Relaxed surfaces of CZr2S2In (P-3m1)

Miller indices refer to the conventional cell with roughly a = 3.5 Å, c = 10.3 Å. A slab's termination, or an adsorbate's site, needn't be the most stable one. Unless it was free, the lattice is the bulk crystal's, which may come from another functional.

A (0001) slab (2 C, 2 In, 4 S and 4 Zr atoms), relaxed in RPBE with the first 7 atoms held:
12
Lattice="3.4973 0 0 0 6.0574 0 0 0 26.2226" pbc="T T F"
In 0 0.123 6.914
S 0 2.032 8.906
S 1.749 5.036 8.869
Zr 1.749 1.01 10.561
Zr 0 4.038 10.561
C 0 0 11.861
C 1.749 3.029 11.861
Zr 0 2.015 13.138
Zr 1.749 5.049 13.115
S 1.749 0.991 14.791
S 0 4.054 14.82
In 1.749 2.916 16.77

A (0001) slab with H added as an adsorbate (4 C, 1 H, 4 In, 8 S and 8 Zr atoms), relaxed in RPBE with the first 14 atoms held:
25
Lattice="3.4973 6.0574 0 -3.4973 6.0574 0 0 0 26.2226" pbc="T T F"
In 0 0.123 6.914
In 0 6.18 6.914
S 0 2.032 8.906
S -1.749 5.036 8.869
S 1.749 5.036 8.869
S 0 8.089 8.906
Zr 0 4.038 10.561
Zr -1.749 7.067 10.561
Zr 1.749 7.067 10.561
Zr 0 10.096 10.561
C 0 0 11.861
C -1.749 3.029 11.861
C 1.749 3.029 11.861
C 0 6.057 11.861
Zr -0.003 2.027 13.143
Zr -1.743 5.046 13.145
Zr 1.757 5.041 13.142
Zr 0.002 8.085 13.143
S -0.009 4.049 14.791
S -1.75 7.055 14.786
S 1.754 7.059 14.793
S -0.012 10.1 14.798
In -1.015 2.647 16.933
In -0.672 8.389 16.98
H 0.851 2.469 17.547

A (0001) slab with H added as an adsorbate (4 C, 1 H, 4 In, 8 S and 8 Zr atoms), relaxed in RPBE with the first 14 atoms held:
25
Lattice="3.4973 6.0574 0 -3.4973 6.0574 0 0 0 26.2226" pbc="T T F"
In 0 0.123 6.914
In 0 6.18 6.914
S 0 2.032 8.906
S -1.749 5.036 8.869
S 1.749 5.036 8.869
S 0 8.089 8.906
Zr 0 4.038 10.561
Zr -1.749 7.067 10.561
Zr 1.749 7.067 10.561
Zr 0 10.096 10.561
C 0 0 11.861
C -1.749 3.029 11.861
C 1.749 3.029 11.861
C 0 6.057 11.861
Zr 0.032 2.04 13.077
Zr -1.75 5.049 13.093
Zr 1.739 5.03 13.086
Zr -0.016 8.1 13.095
S -0.007 4.014 14.807
S -1.739 7.054 14.815
S -0.014 10.106 14.805
S 1.675 6.969 15.055
H -0.432 0.978 15.151
In -1.753 9.034 16.801
In -1.783 3.315 16.897

A (0001) slab (4 C, 4 In, 8 S and 8 Zr atoms), relaxed in RPBE with the first 14 atoms held:
24
Lattice="3.4973 6.0574 0 -3.4973 6.0574 0 0 0 26.2226" pbc="T T F"
In 0 0.123 6.914
In 0 6.18 6.914
S 0 2.032 8.906
S -1.749 5.036 8.869
S 1.749 5.036 8.869
S 0 8.089 8.906
Zr 0 4.038 10.561
Zr -1.749 7.067 10.561
Zr 1.749 7.067 10.561
Zr 0 10.096 10.561
C 0 0 11.861
C -1.749 3.029 11.861
C 1.749 3.029 11.861
C 0 6.057 11.861
Zr 0 2.038 13.123
Zr -1.749 5.035 13.141
Zr 1.749 5.035 13.141
Zr 0 8.096 13.123
S 0 4.047 14.796
S -1.749 7.059 14.81
S 1.748 7.059 14.81
S 0 10.104 14.796
In -0.001 2.123 16.814
In -0.002 8.18 16.813
